Relaxed structures: P4/mmm Ca3BN3(110) on P63mc CuI(10-10)

3 cells of Ca3BN3(110) on 4 of CuI(10-10), with [001] along [1-21-3]; the film is strained by +1.3% and −4.8% in the plane and +1.2% along its normal. The learned potential PET-MAD placed the film on the substrate, for up to three pairs of terminations. DFT then relaxed up to 6 Å on each side of the interface, with the rest of the substrate held and the rest of the film rigid, and the same atoms of each slab alone.

The interface (27 B, 81 Ca, 40 Cu, 40 I and 81 N atoms), relaxed in r2SCAN+rVV10:
269
Lattice="4.2159 6.9639 0 -12.6477 6.9639 0 0 0 53.76" pbc="T T F"
I -4.365 4.54 7.402
I -0.15 4.54 7.402
I -8.581 11.504 7.402
I -4.365 11.504 7.402
Cu -6.469 3.825 8.677
Cu -2.253 3.825 8.677
Cu 1.963 3.825 8.677
Cu -8.959 6.647 8.726
Cu -4.743 6.647 8.726
Cu -0.527 6.647 8.726
Cu 3.689 6.647 8.726
I -11.005 8.111 8.665
I -6.789 8.111 8.665
I -2.573 8.111 8.665
I 1.643 8.111 8.665
Cu -6.469 10.789 8.677
Cu -10.466 7.034 10.94
Cu -6.25 7.034 10.94
Cu -2.034 7.034 10.94
Cu 2.182 7.034 10.94
I -6.33 4.436 11.188
I -2.114 4.436 11.188
I 2.102 4.436 11.188
I -6.33 11.4 11.188
I 0 0.901 12.349
Cu -4.216 3.484 12.349
Cu 0 3.484 12.349
I -8.432 7.865 12.349
I -4.216 7.865 12.349
I 0 7.865 12.349
Cu -8.432 10.448 12.349
Cu -4.216 10.448 12.349
Cu 0 0.002 14.783
I -4.216 4.383 14.783
I 0 4.383 14.783
Cu -8.432 6.966 14.783
Cu -4.216 6.966 14.783
Cu 0 6.966 14.783
I -8.432 11.347 14.783
I -4.216 11.347 14.783
Cu -6.324 3.484 16
Cu -2.108 3.484 16
Cu 2.108 3.484 16
I -10.54 7.865 16
I -6.324 7.865 16
I -2.108 7.865 16
I 2.108 7.865 16
Cu -6.324 10.448 16
I -6.324 4.383 18.434
I -2.108 4.383 18.434
I 2.108 4.383 18.434
Cu -10.54 6.966 18.434
Cu -6.324 6.966 18.434
Cu -2.108 6.966 18.434
Cu 2.108 6.966 18.434
I -6.324 11.347 18.434
I 0.001 7.913 19.532
Cu -8.426 10.369 19.502
I 0.02 0.904 19.633
I -4.216 7.855 19.613
I -8.419 7.829 19.677
Cu -4.183 10.423 19.659
Cu -4.168 3.537 19.781
Cu -0.072 3.485 19.769
Cu -2.179 3.376 21.433
Cu -4.127 6.944 22.04
Cu 0.047 7.156 22.004
I -4.56 11.348 22.041
I -0.016 4.596 22.142
I -8.686 11.412 22.074
I -4.38 4.41 22.18
Cu -8.435 6.917 22.154
Cu -12.523 7.015 22.161
I -2.043 1.224 23.013
I -2.075 8.069 23.102
I -10.468 8.212 23.13
I -6.256 7.637 23.322
Cu 2.023 4.51 23.924
Cu -3.884 10.389 24.205
Cu -8.178 12.51 24.249
Ca -0.704 6.21 25.505
N 1.299 4.512 25.756
Ca -2.675 2.922 25.956
B 0.501 3.415 25.956
Ca -6.829 5.353 25.97
N -3.762 10.28 26.042
Ca -11.063 7.629 26.106
Ca -4.882 8.255 26.091
N -7.979 12.604 26.072
N -4.577 4.459 26.184
B -3.792 5.557 26.168
N -3.016 6.649 26.247
Ca 2.481 6.809 26.187
N 0.435 7.959 26.213
Ca -1.607 9.171 26.195
Ca -9.045 10.544 26.159
Ca -5.85 11.454 26.212
N -0.239 2.355 26.265
N -8.772 6.826 26.282
B -8.001 7.929 26.263
N -7.232 9.03 26.343
Ca -0.563 1.806 28.628
N -2.445 3.317 28.624
Ca -4.729 4.112 28.615
B -1.677 4.423 28.645
Ca 1.358 4.831 28.567
N -6.625 5.69 28.631
Ca -8.944 6.433 28.647
N 2.565 6.749 28.566
B -5.859 6.795 28.633
Ca -2.752 7.1 28.598
N -5.096 7.904 28.645
Ca 0.417 7.935 28.612
B -10.132 9.103 28.637
N -1.695 9.126 28.603
N -9.39 10.227 28.612
N -5.892 11.431 28.576
N -0.903 5.516 28.721
N -10.872 7.983 28.657
Ca -7.005 9.445 28.67
Ca -3.755 10.262 28.652
Ca -7.995 12.602 28.675
N -0.289 2.175 31.148
Ca -2.63 2.929 31.149
B 0.441 3.303 31.149
N 1.171 4.431 31.15
N -4.505 4.496 31.148
Ca -6.846 5.25 31.149
B -3.775 5.624 31.149
Ca -0.706 5.998 31.149
N -8.721 6.817 31.148
N -3.045 6.753 31.15
Ca 2.548 6.784 31.149
Ca -11.062 7.572 31.149
B -7.99 7.946 31.149
Ca -4.922 8.319 31.149
N -7.26 9.074 31.15
Ca -1.668 9.106 31.149
Ca -9.137 10.64 31.149
Ca -5.884 11.427 31.149
N 0.44 7.946 31.15
N -3.776 10.267 31.15
N -7.992 12.589 31.15
Ca -0.522 1.768 33.685
N -2.397 3.335 33.685
Ca -4.738 4.09 33.685
B -1.667 4.464 33.685
Ca 1.402 4.837 33.685
N -0.937 5.592 33.686
N -6.613 5.656 33.685
Ca -8.954 6.411 33.685
B -5.883 6.785 33.685
N 2.548 6.785 33.687
Ca -2.814 7.158 33.685
N -5.153 7.913 33.686
Ca 0.44 7.945 33.686
N -10.829 7.978 33.685
B -10.098 9.106 33.685
N -1.668 9.107 33.687
Ca -7.029 9.479 33.685
N -9.368 10.235 33.686
Ca -3.776 10.266 33.686
N -5.884 11.428 33.687
Ca -7.992 12.588 33.686
N -0.289 2.175 36.221
Ca -2.63 2.929 36.221
B 0.441 3.303 36.222
N 1.171 4.431 36.222
N -4.505 4.496 36.221
Ca -6.846 5.25 36.221
B -3.775 5.624 36.222
Ca -0.706 5.998 36.221
N -8.721 6.817 36.221
N -3.045 6.753 36.222
Ca 2.548 6.784 36.222
Ca -11.062 7.572 36.221
B -7.99 7.946 36.222
N 0.44 7.946 36.223
Ca -4.922 8.319 36.221
N -7.26 9.074 36.222
Ca -1.668 9.106 36.222
N -3.776 10.267 36.223
Ca -9.137 10.64 36.221
Ca -5.884 11.427 36.222
N -7.992 12.589 36.223
Ca -0.522 1.768 38.758
N -2.397 3.335 38.757
Ca -4.738 4.09 38.758
B -1.667 4.464 38.758
Ca 1.402 4.837 38.758
N -0.937 5.592 38.759
N -6.613 5.656 38.757
Ca -8.954 6.411 38.758
B -5.883 6.785 38.758
N 2.548 6.785 38.759
Ca -2.814 7.158 38.758
N -5.153 7.913 38.759
Ca 0.44 7.945 38.758
N -10.829 7.978 38.757
B -10.098 9.106 38.758
N -1.668 9.107 38.759
Ca -7.029 9.479 38.758
N -9.368 10.235 38.759
Ca -3.776 10.266 38.758
N -5.884 11.428 38.759
Ca -7.992 12.588 38.758
N -0.289 2.175 41.294
Ca -2.63 2.929 41.294
B 0.441 3.303 41.294
N 1.171 4.431 41.295
N -4.505 4.496 41.294
Ca -6.846 5.25 41.294
B -3.775 5.624 41.294
Ca -0.706 5.998 41.294
N -8.721 6.817 41.294
N -3.045 6.753 41.295
Ca 2.548 6.784 41.295
Ca -11.062 7.572 41.294
B -7.99 7.946 41.294
N 0.44 7.946 41.296
Ca -4.922 8.319 41.294
N -7.26 9.074 41.295
Ca -1.668 9.106 41.295
N -3.776 10.267 41.296
Ca -9.137 10.64 41.294
Ca -5.884 11.427 41.295
N -7.992 12.589 41.296
Ca -0.529 1.797 43.826
N -2.427 3.359 43.813
Ca -4.745 4.118 43.826
B -1.666 4.463 43.825
Ca 1.411 4.807 43.825
N -0.905 5.57 43.814
N -6.643 5.68 43.813
Ca -8.961 6.439 43.826
B -5.881 6.785 43.825
N 2.549 6.784 43.814
Ca -2.805 7.128 43.825
N -5.121 7.891 43.814
Ca 0.44 7.943 43.782
N -10.859 8.001 43.813
B -10.097 9.106 43.825
N -1.667 9.105 43.814
Ca -7.021 9.45 43.825
N -9.337 10.212 43.814
Ca -3.776 10.265 43.782
N -5.883 11.426 43.814
Ca -7.992 12.586 43.782
Ca 2.549 6.783 46.224
Ca -1.666 9.104 46.224
Ca -5.882 11.425 46.224
N -0.339 2.197 46.304
B 0.438 3.298 46.348
N 1.216 4.398 46.302
N -4.555 4.519 46.304
B -3.778 5.62 46.348
N -3 6.719 46.302
N -8.771 6.84 46.304
B -7.994 7.941 46.348
N 0.438 7.942 46.261
N -7.216 9.04 46.302
N -3.778 10.264 46.261
N -7.993 12.585 46.261
Ca -2.685 2.902 46.376
Ca -6.901 5.224 46.376
Ca -0.649 6.019 46.374
Ca -11.116 7.545 46.376
Ca -4.865 8.341 46.374
Ca -9.081 10.662 46.374

The strained slab of P4/mmm Ca3BN3(110) alone (27 B, 81 Ca and 81 N atoms), relaxed in r2SCAN+rVV10:
189
Lattice="4.2159 6.9639 0 -12.6477 6.9639 0 0 0 33.6" pbc="T T F"
N -0.334 2.187 6.726
Ca -2.682 2.898 6.651
B 0.443 3.29 6.683
N 1.22 4.393 6.727
N -4.55 4.508 6.726
Ca -6.897 5.219 6.651
B -3.773 5.612 6.683
Ca -0.647 6.005 6.651
N -2.996 6.714 6.727
N -8.766 6.83 6.726
Ca -11.113 7.54 6.651
B -7.989 7.933 6.683
Ca -4.863 8.327 6.651
N -7.212 9.036 6.727
Ca -9.079 10.648 6.651
Ca 2.552 6.774 6.794
N 0.444 7.934 6.759
Ca -1.664 9.095 6.794
N -3.772 10.255 6.759
Ca -5.88 11.416 6.794
N -7.988 12.576 6.759
Ca -0.53 1.783 9.195
N -2.426 3.345 9.197
Ca -4.746 4.105 9.195
B -1.664 4.453 9.19
Ca 1.418 4.8 9.195
N -0.902 5.561 9.199
N -6.641 5.666 9.197
Ca -8.962 6.426 9.195
B -5.88 6.774 9.19
N 2.552 6.774 9.188
Ca -2.798 7.121 9.195
N -5.118 7.882 9.199
Ca 0.444 7.934 9.237
N -10.857 7.987 9.197
B -10.096 9.095 9.19
N -1.664 9.095 9.188
Ca -7.014 9.443 9.195
N -9.334 10.203 9.199
Ca -3.772 10.256 9.237
N -5.88 11.416 9.188
Ca -7.988 12.577 9.237
N -0.285 2.164 11.725
Ca -2.626 2.919 11.726
B 0.445 3.293 11.726
N 1.175 4.421 11.726
N -4.501 4.486 11.725
Ca -6.842 5.24 11.726
B -3.771 5.614 11.726
Ca -0.702 5.987 11.725
N -3.041 6.742 11.726
N -8.717 6.807 11.725
Ca 2.552 6.774 11.726
Ca -11.058 7.561 11.726
B -7.987 7.936 11.726
N 0.444 7.936 11.727
Ca -4.918 8.309 11.725
N -7.257 9.064 11.726
Ca -1.664 9.096 11.726
N -3.772 10.257 11.727
Ca -9.134 10.63 11.725
Ca -5.88 11.417 11.726
N -7.988 12.578 11.727
Ca -0.518 1.758 14.262
N -2.393 3.325 14.261
Ca -4.734 4.08 14.262
B -1.663 4.453 14.262
Ca 1.406 4.827 14.262
N -6.609 5.646 14.261
N -0.933 5.582 14.263
Ca -8.95 6.401 14.262
B -5.879 6.775 14.262
N 2.552 6.775 14.263
Ca -2.81 7.148 14.262
N -5.149 7.903 14.263
Ca 0.444 7.935 14.262
N -10.825 7.968 14.261
B -10.095 9.096 14.262
N -1.664 9.096 14.263
Ca -7.026 9.469 14.262
N -9.365 10.224 14.263
Ca -3.772 10.256 14.262
N -5.88 11.418 14.263
Ca -7.988 12.577 14.262
N -0.285 2.164 16.798
Ca -2.626 2.919 16.798
B 0.445 3.293 16.798
N 1.175 4.421 16.799
N -4.501 4.486 16.798
Ca -6.842 5.24 16.798
B -3.771 5.614 16.798
Ca -0.702 5.987 16.798
N -3.041 6.742 16.799
N -8.717 6.807 16.798
Ca 2.552 6.774 16.799
Ca -11.058 7.561 16.798
B -7.987 7.936 16.798
N 0.444 7.936 16.8
Ca -4.918 8.309 16.798
N -7.257 9.064 16.799
Ca -1.664 9.096 16.799
N -3.772 10.257 16.8
Ca -9.134 10.63 16.798
Ca -5.88 11.417 16.799
N -7.988 12.578 16.8
Ca -0.518 1.758 19.335
N -2.393 3.325 19.334
Ca -4.734 4.08 19.335
B -1.663 4.453 19.335
Ca 1.406 4.827 19.334
N -6.609 5.646 19.334
N -0.933 5.582 19.335
Ca -8.95 6.401 19.335
B -5.879 6.775 19.335
N 2.552 6.775 19.336
Ca -2.81 7.148 19.334
N -5.149 7.903 19.335
Ca 0.444 7.935 19.335
N -10.825 7.968 19.334
B -10.095 9.096 19.335
N -1.664 9.096 19.336
Ca -7.026 9.469 19.334
N -9.365 10.224 19.335
Ca -3.772 10.256 19.335
N -5.88 11.418 19.336
Ca -7.988 12.577 19.335
N -0.285 2.164 21.87
Ca -2.626 2.919 21.871
B 0.445 3.293 21.871
N 1.175 4.421 21.872
N -4.501 4.486 21.87
Ca -6.842 5.24 21.871
B -3.771 5.614 21.871
Ca -0.702 5.987 21.871
N -3.041 6.742 21.872
N -8.717 6.807 21.87
Ca 2.552 6.774 21.871
Ca -11.058 7.561 21.871
B -7.987 7.936 21.871
N 0.444 7.936 21.872
Ca -4.918 8.309 21.871
N -7.257 9.064 21.872
Ca -1.664 9.096 21.871
N -3.772 10.257 21.872
Ca -9.134 10.63 21.871
Ca -5.88 11.417 21.871
N -7.988 12.578 21.872
Ca -0.526 1.787 24.402
N -2.424 3.349 24.39
Ca -4.742 4.108 24.402
B -1.662 4.453 24.401
Ca 1.414 4.797 24.402
N -0.902 5.559 24.391
N -6.64 5.67 24.39
Ca -8.957 6.429 24.402
B -5.878 6.775 24.401
N 2.552 6.773 24.391
Ca -2.802 7.118 24.402
N -5.118 7.881 24.391
Ca 0.443 7.933 24.359
N -10.856 7.991 24.39
B -10.094 9.096 24.401
N -1.664 9.095 24.391
Ca -7.018 9.439 24.402
N -9.334 10.202 24.391
Ca -3.772 10.255 24.359
N -5.88 11.416 24.391
Ca -7.988 12.576 24.359
Ca 2.553 6.773 26.8
N 0.442 7.932 26.837
Ca -1.663 9.094 26.8
N -3.774 10.253 26.837
Ca -5.879 11.415 26.8
N -7.99 12.575 26.837
N -0.336 2.187 26.881
B 0.441 3.288 26.924
N 1.22 4.388 26.879
N -4.551 4.508 26.881
B -3.775 5.61 26.924
N -2.996 6.709 26.879
N -8.767 6.83 26.881
B -7.99 7.931 26.924
N -7.212 9.03 26.879
Ca -2.681 2.892 26.952
Ca -6.897 5.213 26.952
Ca -0.645 6.009 26.951
Ca -11.113 7.535 26.952
Ca -4.861 8.331 26.951
Ca -9.077 10.652 26.951
